Relaxed structures: Fd-3m C(100) on I4/mmm Ca4As2O(101)

11 cells of C(100) on 2 of Ca4As2O(101), with [01-2] along [1-1-1]; the film is strained by +4.6% and −0.4% in the plane and −0.3% along its normal. The learned potential PET-MAD placed the film on the substrate, for up to three pairs of terminations. DFT then relaxed up to 6 Å on each side of the interface, with the rest of the substrate held and the rest of the film rigid, and the same atoms of each slab alone.

The interface (As24C176Ca48H22O12), relaxed in r2SCAN+rVV10:
282
Lattice="2.2652 8.0062 0 -9.0607 0 0 0 0 53.76" pbc="T T F"
Ca -6.802 7.585 6.61
Ca -2.271 7.585 6.61
O -6.802 0.144 6.734
O -2.272 0.144 6.734
Ca -6.803 2.124 7.809
Ca -2.272 2.124 7.809
As -6.797 5.038 8.289
As -2.266 5.038 8.289
Ca -4.532 6.9 8.7
Ca -0.002 6.9 8.7
As -4.535 1.068 9.418
As -0.005 1.068 9.418
Ca -4.529 3.943 10.265
Ca 0.001 3.943 10.265
Ca -6.796 6.446 10.964
Ca -2.265 6.446 10.964
O -4.531 6.457 10.962
O 0 6.457 10.962
Ca -6.796 0.927 11.694
Ca -2.265 0.927 11.694
As -6.796 3.751 12.527
As -2.265 3.751 12.527
Ca -4.53 5.768 13.122
Ca 0 5.768 13.122
As -6.795 7.785 13.717
As -2.265 7.785 13.717
Ca -4.53 2.603 14.55
Ca 0 2.603 14.55
Ca -6.795 5.127 15.295
O -4.53 5.127 15.295
Ca -2.265 5.127 15.295
O 0 5.127 15.295
Ca -4.53 7.651 16.04
Ca 0 7.651 16.04
As -6.795 2.47 16.873
As -2.265 2.47 16.873
Ca -4.53 4.486 17.468
Ca 0 4.486 17.468
As -6.795 6.503 18.062
As -2.265 6.503 18.062
Ca -4.53 1.321 18.896
Ca 0 1.321 18.896
Ca -6.796 3.845 19.64
O -4.53 3.845 19.64
Ca -2.265 3.845 19.64
O 0 3.845 19.64
Ca -4.53 6.369 20.385
Ca 0 6.369 20.385
As -6.796 1.188 21.218
As -2.265 1.188 21.218
Ca -4.53 3.204 21.813
Ca 0 3.204 21.813
As -6.796 5.221 22.408
As -2.265 5.221 22.408
Ca -4.53 0.039 23.241
Ca 0 0.039 23.241
Ca -6.795 2.563 23.985
O -4.53 2.563 23.985
Ca -2.265 2.563 23.985
O 0 2.563 23.985
Ca -4.53 5.088 24.73
Ca 0 5.088 24.73
As -4.53 7.912 25.563
As 0 7.912 25.563
Ca -4.53 1.923 26.158
Ca 0 1.923 26.158
As -6.827 3.937 26.713
As -2.258 3.929 26.739
Ca -6.876 6.766 27.546
Ca -2.229 6.776 27.536
Ca -6.803 1.256 28.344
Ca -2.251 1.272 28.394
O -4.507 1.451 28.392
O -0.01 1.477 28.503
Ca -4.618 3.785 28.735
Ca -0.013 3.815 29.063
As -4.568 6.622 29.45
As -0.063 6.682 29.732
Ca -4.501 0.719 30.702
Ca 0.1 0.623 30.823
As -6.726 2.637 30.969
Ca -6.437 5.352 31.252
Ca -2.698 5.532 31.288
As -2.126 2.713 31.394
C -0.773 1.956 32.764
C -4.619 1.528 32.949
C -5.966 2.404 32.914
C -4.547 4.62 32.858
C -3.176 3.648 32.96
C 1.679 6.683 33.032
C -3.892 7.389 33.037
C -7.337 0.196 33.085
C 0.169 4.48 33.082
C -0.978 5.299 33.056
C 0.511 7.48 33.1
C -5.052 0.242 33.732
C -1.462 0.899 33.68
C -6.985 1.546 33.748
C -0.137 3.06 33.656
C -5.548 3.735 33.701
C 1.302 5.306 33.744
C -4.193 5.948 33.717
C -0.614 6.656 33.742
C -3.653 2.39 33.773
C -2.134 4.511 33.778
C -6.228 7.436 33.766
C -8.08 2.342 34.549
C -6.654 4.509 34.539
C -1.709 7.447 34.548
C -2.564 1.596 34.575
C -3.118 5.322 34.642
C -0.414 0.231 34.671
C -4.603 3.08 34.73
C -1.15 3.728 34.679
C -5.263 6.608 34.657
C -6.026 0.897 34.752
C 0.351 5.981 34.768
C -3.259 0.518 35.485
C 0.259 1.281 35.523
C -1.833 2.672 35.527
C -7.377 3.429 35.466
C -5.951 5.579 35.522
C -2.421 6.368 35.513
C -5.314 1.984 35.592
C -3.874 4.176 35.552
C -0.39 4.87 35.576
C 1.086 7.089 35.572
C -4.497 7.782 35.561
C -7.788 0.523 36.428
C -4.28 1.243 36.428
C -0.787 1.978 36.419
C -6.355 2.712 36.423
C -2.848 3.429 36.426
C 0.656 4.146 36.413
C -4.907 4.883 36.426
C -1.41 5.621 36.431
C -6.962 6.337 36.432
C -3.461 7.07 36.425
C 0.038 7.81 36.418
C -5.008 0.156 37.31
C -1.507 0.884 37.31
C -7.067 1.611 37.31
C -3.566 2.339 37.31
C -0.065 3.067 37.31
C -5.625 3.795 37.31
C -2.125 4.523 37.31
C 1.376 5.251 37.31
C -4.184 5.979 37.31
C -0.683 6.706 37.31
C -6.243 7.434 37.31
C -0.477 0.156 38.197
C -6.037 0.884 38.197
C -2.537 1.611 38.197
C -8.097 2.339 38.197
C -4.596 3.067 38.197
C -1.095 3.795 38.197
C -6.655 4.523 38.197
C -3.154 5.251 38.197
C 0.346 5.979 38.197
C -5.214 6.706 38.197
C -1.713 7.434 38.197
C -3.257 0.52 39.083
C 0.243 1.248 39.083
C -5.317 1.975 39.083
C -1.816 2.703 39.083
C -7.376 3.431 39.083
C -3.875 4.159 39.083
C -0.374 4.887 39.083
C -5.934 5.614 39.083
C -2.434 6.342 39.083
C 1.067 7.07 39.083
C -4.493 7.798 39.083
C -7.788 0.52 39.97
C -4.287 1.248 39.97
C -0.786 1.975 39.97
C -6.346 2.703 39.97
C -2.845 3.431 39.97
C 0.655 4.159 39.97
C -4.905 4.887 39.97
C -1.404 5.614 39.97
C -6.964 6.342 39.97
C -3.463 7.07 39.97
C 0.037 7.798 39.97
C -5.008 0.156 40.857
C -1.507 0.884 40.857
C -7.067 1.611 40.857
C -3.566 2.339 40.857
C -0.065 3.067 40.857
C -5.625 3.795 40.857
C -2.125 4.523 40.857
C 1.376 5.251 40.857
C -4.184 5.979 40.857
C -0.683 6.706 40.857
C -6.243 7.434 40.857
C -0.477 0.156 41.744
C -6.037 0.884 41.744
C -2.537 1.611 41.744
C -8.097 2.339 41.744
C -4.596 3.067 41.744
C -1.095 3.795 41.744
C -6.655 4.523 41.744
C -3.154 5.251 41.744
C 0.346 5.979 41.744
C -5.214 6.706 41.744
C -1.713 7.434 41.744
C -3.256 0.519 42.626
C 0.244 1.247 42.626
C -5.316 1.975 42.626
C -1.815 2.703 42.626
C -7.375 3.431 42.626
C -3.874 4.159 42.626
C -0.373 4.886 42.626
C -5.933 5.614 42.626
C -2.433 6.342 42.626
C 1.068 7.07 42.626
C -4.492 7.798 42.626
C -7.787 0.52 43.511
C -4.286 1.248 43.511
C -0.786 1.976 43.511
C -6.345 2.704 43.511
C -2.845 3.431 43.511
C 0.656 4.159 43.511
C -4.904 4.887 43.511
C -1.403 5.615 43.511
C -6.963 6.343 43.511
C -3.463 7.071 43.511
C 0.038 7.798 43.511
C -5.004 0.155 44.391
C -1.504 0.882 44.391
C -7.064 1.61 44.391
C -3.563 2.338 44.391
C -0.062 3.066 44.391
C -5.622 3.794 44.391
C -2.121 4.522 44.391
C 1.379 5.25 44.391
C -4.181 5.977 44.391
C -0.68 6.705 44.391
C -6.24 7.433 44.391
C -0.473 0.151 45.288
C -6.033 0.879 45.288
C -2.532 1.607 45.288
C -8.092 2.335 45.288
C -4.591 3.063 45.288
C -1.091 3.79 45.288
C -6.651 4.518 45.288
C -3.15 5.246 45.288
C 0.351 5.974 45.288
C -5.209 6.702 45.288
C -1.709 7.43 45.288
C -3.376 0.603 46.115
C 0.125 1.331 46.115
C -5.435 2.059 46.115
C -1.934 2.786 46.115
C -7.494 3.514 46.115
C -3.993 4.242 46.115
C -0.493 4.97 46.115
C -6.053 5.698 46.115
C -2.552 6.426 46.115
C 0.949 7.153 46.115
C -4.611 7.881 46.115
H -7.745 0.394 46.35
H -4.245 1.122 46.35
H -0.744 1.85 46.35
H -6.304 2.578 46.35
H -2.803 3.305 46.35
H 0.697 4.033 46.35
H -4.863 4.761 46.35
H -1.362 5.489 46.35
H -6.922 6.217 46.35
H -3.421 6.944 46.35
H 0.08 7.672 46.35
H -3.036 0.42 47.136
H -8.596 1.147 47.136
H -5.095 1.875 47.136
H -1.594 2.603 47.136
H -7.154 3.331 47.136
H -3.654 4.059 47.136
H -0.153 4.787 47.136
H -5.713 5.514 47.136
H -2.212 6.242 47.136
H 1.289 6.97 47.136
H -4.271 7.698 47.136

The strained slab of Fd-3m C(100) alone (C176H22), relaxed in r2SCAN+rVV10:
198
Lattice="2.2652 8.0062 0 -9.0607 0 0 0 0 28" pbc="T T F"
C -0.91 2.038 6.859
C 0.147 4.49 7.049
C -4.458 4.571 7.049
C -0.977 5.284 7.047
C 1.639 6.681 7.045
C -3.946 7.403 7.05
C 0.516 7.476 7.041
C -7.352 0.17 7.062
C -4.762 1.604 7.057
C -5.902 2.363 7.058
C -3.317 3.799 7.069
C -5.087 0.228 7.707
C -1.415 0.886 7.66
C -7.015 1.543 7.722
C -3.65 2.425 7.721
C -0.162 3.059 7.66
C -5.578 3.737 7.71
C -2.15 4.547 7.724
C 1.28 5.311 7.706
C -4.198 5.986 7.7
C -0.618 6.658 7.699
C -6.25 7.42 7.726
C -2.561 1.631 8.544
C -8.099 2.345 8.543
C -6.683 4.517 8.514
C -1.711 7.458 8.512
C -3.108 5.367 8.635
C -5.288 6.606 8.636
C -0.416 0.224 8.664
C -1.187 3.744 8.665
C 0.331 5.987 8.745
C -6.052 0.879 8.756
C -4.611 3.088 8.757
C -3.264 0.53 9.449
C -7.391 3.435 9.45
C 0.256 1.28 9.514
C -1.854 2.685 9.515
C -5.971 5.579 9.505
C -2.423 6.393 9.502
C -5.331 1.984 9.593
C -3.879 4.197 9.557
C -0.406 4.879 9.555
C 1.075 7.093 9.556
C -4.516 7.776 9.558
C -7.796 0.526 10.42
C -4.289 1.251 10.413
C -0.798 1.983 10.404
C -6.371 2.718 10.415
C -2.863 3.443 10.421
C 0.639 4.152 10.397
C -4.923 4.894 10.417
C -1.418 5.631 10.417
C -6.975 6.34 10.419
C -3.469 7.078 10.417
C 0.03 7.819 10.398
C -5.02 0.164 11.298
C -1.519 0.891 11.298
C -7.079 1.619 11.298
C -3.579 2.347 11.298
C -0.078 3.075 11.298
C -5.638 3.803 11.298
C -2.137 4.531 11.298
C 1.363 5.258 11.298
C -4.197 5.986 11.298
C -0.696 6.714 11.298
C -6.256 7.442 11.298
C -0.49 0.164 12.185
C -6.05 0.891 12.185
C -2.549 1.619 12.185
C -8.109 2.347 12.185
C -4.608 3.075 12.185
C -1.108 3.803 12.185
C -6.668 4.531 12.185
C -3.167 5.258 12.185
C 0.334 5.986 12.185
C -5.226 6.714 12.185
C -1.725 7.442 12.185
C -3.27 0.528 13.072
C 0.231 1.255 13.072
C -5.329 1.983 13.072
C -1.828 2.711 13.072
C -7.388 3.439 13.072
C -3.888 4.167 13.072
C -0.387 4.895 13.072
C -5.947 5.622 13.072
C -2.446 6.35 13.072
C 1.055 7.078 13.072
C -4.505 7.806 13.072
C -7.8 0.528 13.958
C -4.299 1.255 13.958
C -0.799 1.983 13.958
C -6.359 2.711 13.958
C -2.858 3.439 13.958
C 0.643 4.167 13.958
C -4.917 4.895 13.958
C -1.417 5.622 13.958
C -6.976 6.35 13.958
C -3.476 7.078 13.958
C 0.025 7.806 13.958
C -5.02 0.164 14.845
C -1.519 0.891 14.845
C -7.079 1.619 14.845
C -3.579 2.347 14.845
C -0.078 3.075 14.845
C -5.638 3.803 14.845
C -2.137 4.531 14.845
C 1.363 5.258 14.845
C -4.197 5.986 14.845
C -0.696 6.714 14.845
C -6.256 7.442 14.845
C -0.49 0.164 15.732
C -6.05 0.891 15.732
C -2.549 1.619 15.732
C -8.109 2.347 15.732
C -4.608 3.075 15.732
C -1.108 3.803 15.732
C -6.668 4.531 15.732
C -3.167 5.258 15.732
C 0.334 5.986 15.732
C -5.226 6.714 15.732
C -1.725 7.442 15.732
C -3.269 0.527 16.614
C 0.232 1.255 16.614
C -5.328 1.983 16.614
C -1.827 2.711 16.614
C -7.387 3.439 16.614
C -3.887 4.166 16.614
C -0.386 4.894 16.614
C -5.946 5.622 16.614
C -2.445 6.35 16.614
C 1.055 7.078 16.614
C -4.505 7.806 16.614
C -7.799 0.528 17.499
C -4.299 1.256 17.499
C -0.798 1.984 17.499
C -6.358 2.711 17.499
C -2.857 3.439 17.499
C 0.643 4.167 17.499
C -4.917 4.895 17.499
C -1.416 5.623 17.499
C -6.976 6.351 17.499
C -3.475 7.078 17.499
C 0.026 7.806 17.499
C -5.017 0.163 18.379
C -1.516 0.89 18.379
C -7.076 1.618 18.379
C -3.575 2.346 18.379
C -0.075 3.074 18.379
C -5.635 3.802 18.379
C -2.134 4.53 18.379
C 1.367 5.257 18.379
C -4.193 5.985 18.379
C -0.692 6.713 18.379
C -6.252 7.441 18.379
C -0.485 0.159 19.276
C -6.045 0.887 19.276
C -2.545 1.615 19.276
C -8.105 2.343 19.276
C -4.604 3.07 19.276
C -1.103 3.798 19.276
C -6.663 4.526 19.276
C -3.162 5.254 19.276
C 0.338 5.982 19.276
C -5.222 6.71 19.276
C -1.721 7.438 19.276
C -3.388 0.611 20.104
C 0.113 1.339 20.104
C -5.447 2.067 20.104
C -1.947 2.794 20.104
C -7.507 3.522 20.104
C -4.006 4.25 20.104
C -0.505 4.978 20.104
C -6.065 5.706 20.104
C -2.564 6.434 20.104
C 0.936 7.161 20.104
C -4.624 7.889 20.104
H -7.758 0.402 20.338
H -4.257 1.13 20.338
H -0.757 1.858 20.338
H -6.317 2.585 20.338
H -2.816 3.313 20.338
H 0.685 4.041 20.338
H -4.875 4.769 20.338
H -1.374 5.497 20.338
H -6.934 6.225 20.338
H -3.434 6.952 20.338
H 0.067 7.68 20.338
H -3.048 0.428 21.125
H -8.608 1.155 21.125
H -5.108 1.883 21.125
H -1.607 2.611 21.125
H -7.167 3.339 21.125
H -3.666 4.067 21.125
H -0.165 4.795 21.125
H -5.725 5.522 21.125
H -2.225 6.25 21.125
H 1.276 6.978 21.125
H -4.284 7.706 21.125

The interface (As24C176Ca48H22O12), relaxed in r2SCAN+rVV10:
282
Lattice="2.2652 8.0062 0 -9.0607 0 0 0 0 56" pbc="T T F"
Ca -6.81 2.247 7.517
Ca -2.28 2.247 7.517
As -6.794 4.89 8.068
As -2.263 4.89 8.068
Ca -4.53 6.726 8.188
Ca 0 6.726 8.188
As -4.542 0.967 8.859
As -0.011 0.967 8.859
Ca -4.531 3.835 9.94
Ca -0.001 3.835 9.94
Ca -6.796 6.386 10.532
Ca -2.265 6.386 10.532
O -4.531 6.451 10.503
O -0.001 6.451 10.503
Ca -6.795 0.828 11.245
Ca -2.265 0.828 11.245
As -6.796 3.701 12.16
As -2.266 3.701 12.16
Ca -4.53 5.768 12.696
Ca 0 5.768 12.696
As -6.795 7.785 13.29
As -2.265 7.785 13.29
Ca -4.53 2.603 14.124
Ca 0 2.603 14.124
Ca -6.795 5.127 14.868
O -4.53 5.127 14.868
Ca -2.265 5.127 14.868
O 0 5.127 14.868
Ca -4.53 7.651 15.613
Ca 0 7.651 15.613
As -6.795 2.47 16.446
As -2.265 2.47 16.446
Ca -4.53 4.486 17.041
Ca 0 4.486 17.041
As -6.795 6.503 17.636
As -2.265 6.503 17.636
Ca -4.53 1.321 18.469
Ca 0 1.321 18.469
Ca -6.796 3.845 19.213
O -4.53 3.845 19.213
Ca -2.265 3.845 19.213
O 0 3.845 19.213
Ca -4.53 6.369 19.958
Ca 0 6.369 19.958
As -6.796 1.188 20.791
As -2.265 1.188 20.791
Ca -4.53 3.204 21.386
Ca 0 3.204 21.386
As -6.796 5.221 21.981
As -2.265 5.221 21.981
Ca -4.53 0.039 22.814
Ca 0 0.039 22.814
Ca -6.795 2.563 23.559
O -4.53 2.563 23.559
Ca -2.265 2.563 23.559
O 0 2.563 23.559
Ca -4.53 5.088 24.303
Ca 0 5.088 24.303
As -4.53 7.912 25.137
As 0 7.912 25.137
Ca -4.53 1.923 25.731
Ca 0 1.923 25.731
As -6.795 3.939 26.326
As -2.265 3.939 26.326
Ca -6.795 6.764 27.159
Ca -2.265 6.764 27.159
O -4.533 1.04 27.797
Ca -6.806 1.22 27.902
O -0.005 1.192 27.903
Ca -2.258 1.255 27.869
Ca 0.017 3.826 28.627
Ca -4.581 3.888 28.676
As 0.099 6.626 29.619
As -4.707 6.648 29.679
Ca -4.466 0.715 30.012
Ca -0.047 0.811 30.164
As -6.766 2.689 30.429
As -2.284 2.698 30.457
Ca -2.318 5.525 31.3
Ca -6.945 5.289 31.56
O -2.235 7.614 31.912
Ca -6.505 0.413 32.283
Ca -2.549 0.288 32.495
O -0.075 0.771 32.965
C -0.274 0.886 34.192
C -6.905 5.572 34.244
C 0.888 6.455 34.206
C -4.311 0.524 34.398
C -5.484 1.338 34.376
C -2.854 2.721 34.366
C 0.612 3.44 34.365
C -4.014 3.509 34.392
C -0.533 4.238 34.367
C -3.476 6.323 34.363
C -4.664 7.122 34.378
C 0.305 2.045 35.008
C -7.315 4.263 35.021
C -3.753 4.917 35.045
C -0.16 5.614 35.02
C 1.253 7.797 35.001
C -6.561 0.485 35.087
C -3.208 1.355 35.075
C -5.128 2.681 35.06
C -1.698 3.487 35.057
C -5.814 6.341 35.051
C -2.378 7.162 35.059
C -2.111 0.555 35.883
C -7.645 1.281 35.891
C -6.234 3.455 35.856
C -1.264 6.391 35.853
C -0.73 2.679 35.987
C -2.661 4.294 35.971
C 0.79 4.938 36.045
C -4.841 5.544 35.967
C -6.775 7.147 35.972
C -4.162 2.028 36.095
C -3.341 7.817 36.093
C -8.368 0.207 36.838
C -1.4 1.623 36.846
C -6.946 2.373 36.795
C -5.523 4.519 36.835
C -1.979 5.325 36.835
C -0.55 7.472 36.785
C -4.881 0.917 36.924
C -3.425 3.128 36.894
C 0.047 3.826 36.876
C 1.516 6.028 36.871
C -4.072 6.71 36.888
C -3.84 0.182 37.745
C -0.353 0.916 37.735
C -5.918 1.651 37.749
C -7.976 3.094 37.728
C -4.476 3.83 37.748
C -0.97 4.567 37.745
C -6.529 5.279 37.745
C -3.025 6.013 37.749
C 0.477 6.754 37.727
C -2.41 2.375 37.754
C -5.088 7.466 37.75
C -6.632 0.554 38.629
C -3.132 1.282 38.629
C 0.369 2.01 38.629
C -5.191 2.738 38.629
C -1.69 3.466 38.629
C -7.25 4.194 38.629
C -3.749 4.921 38.629
C -0.249 5.649 38.629
C -5.809 6.377 38.629
C -2.308 7.105 38.629
C 1.193 7.833 38.629
C -2.102 0.554 39.515
C -7.662 1.282 39.515
C -4.161 2.01 39.515
C -0.661 2.738 39.515
C -6.22 3.466 39.515
C -2.72 4.194 39.515
C 0.781 4.921 39.515
C -4.779 5.649 39.515
C -1.278 6.377 39.515
C -6.838 7.105 39.515
C -3.338 7.833 39.515
C -8.383 0.191 40.402
C -4.882 0.918 40.402
C -1.381 1.646 40.402
C -6.941 2.374 40.402
C -3.44 3.102 40.402
C 0.06 3.83 40.402
C -5.5 4.558 40.402
C -1.999 5.285 40.402
C 1.502 6.013 40.402
C -4.058 6.741 40.402
C -0.557 7.469 40.402
C -3.852 0.191 41.289
C -0.352 0.918 41.289
C -5.912 1.646 41.289
C -2.411 2.374 41.289
C -7.971 3.102 41.289
C -4.47 3.83 41.289
C -0.969 4.558 41.289
C -6.529 5.285 41.289
C -3.029 6.013 41.289
C 0.472 6.741 41.289
C -5.088 7.469 41.289
C -6.632 0.554 42.175
C -3.132 1.282 42.175
C 0.369 2.01 42.175
C -5.191 2.738 42.175
C -1.69 3.466 42.175
C -7.25 4.194 42.175
C -3.749 4.921 42.175
C -0.249 5.649 42.175
C -5.809 6.377 42.175
C -2.308 7.105 42.175
C 1.193 7.833 42.175
C -2.102 0.554 43.062
C -7.662 1.282 43.062
C -4.161 2.01 43.062
C -0.661 2.738 43.062
C -6.22 3.466 43.062
C -2.72 4.194 43.062
C 0.781 4.921 43.062
C -4.779 5.649 43.062
C -1.278 6.377 43.062
C -6.838 7.105 43.062
C -3.338 7.833 43.062
C -8.382 0.19 43.945
C -4.881 0.918 43.945
C -1.38 1.646 43.945
C -6.94 2.374 43.945
C -3.44 3.101 43.945
C 0.061 3.829 43.945
C -5.499 4.557 43.945
C -1.998 5.285 43.945
C 1.503 6.013 43.945
C -4.057 6.741 43.945
C -0.557 7.468 43.945
C -3.852 0.191 44.829
C -0.351 0.919 44.829
C -5.911 1.646 44.829
C -2.41 2.374 44.829
C -7.97 3.102 44.829
C -4.469 3.83 44.829
C -0.969 4.558 44.829
C -6.529 5.286 44.829
C -3.028 6.013 44.829
C 0.473 6.741 44.829
C -5.087 7.469 44.829
C -6.629 0.553 45.71
C -3.128 1.281 45.71
C 0.372 2.009 45.71
C -5.187 2.737 45.71
C -1.687 3.465 45.71
C -7.247 4.192 45.71
C -3.746 4.92 45.71
C -0.245 5.648 45.71
C -5.805 6.376 45.71
C -2.305 7.104 45.71
C 1.196 7.832 45.71
C -2.098 0.55 46.607
C -7.658 1.278 46.607
C -4.157 2.006 46.607
C -0.656 2.733 46.607
C -6.216 3.461 46.607
C -2.715 4.189 46.607
C 0.785 4.917 46.607
C -4.775 5.645 46.607
C -1.274 6.372 46.607
C -6.834 7.1 46.607
C -3.333 7.828 46.607
C -8.501 0.274 47.434
C -5 1.001 47.434
C -1.5 1.729 47.434
C -7.06 2.457 47.434
C -3.559 3.185 47.434
C -0.058 3.913 47.434
C -5.618 4.641 47.434
C -2.117 5.369 47.434
C 1.383 6.096 47.434
C -4.177 6.824 47.434
C -0.676 7.552 47.434
H -3.81 0.065 47.668
H -0.309 0.793 47.668
H -5.869 1.52 47.668
H -2.369 2.248 47.668
H -7.929 2.976 47.668
H -4.428 3.704 47.668
H -0.927 4.432 47.668
H -6.487 5.16 47.668
H -2.987 5.887 47.668
H 0.514 6.615 47.668
H -5.046 7.343 47.668
H -8.161 0.09 48.455
H -4.66 0.818 48.455
H -1.16 1.546 48.455
H -6.72 2.274 48.455
H -3.219 3.002 48.455
H 0.282 3.73 48.455
H -5.278 4.457 48.455
H -1.778 5.185 48.455
H -7.338 5.913 48.455
H -3.837 6.641 48.455
H -0.336 7.369 48.455
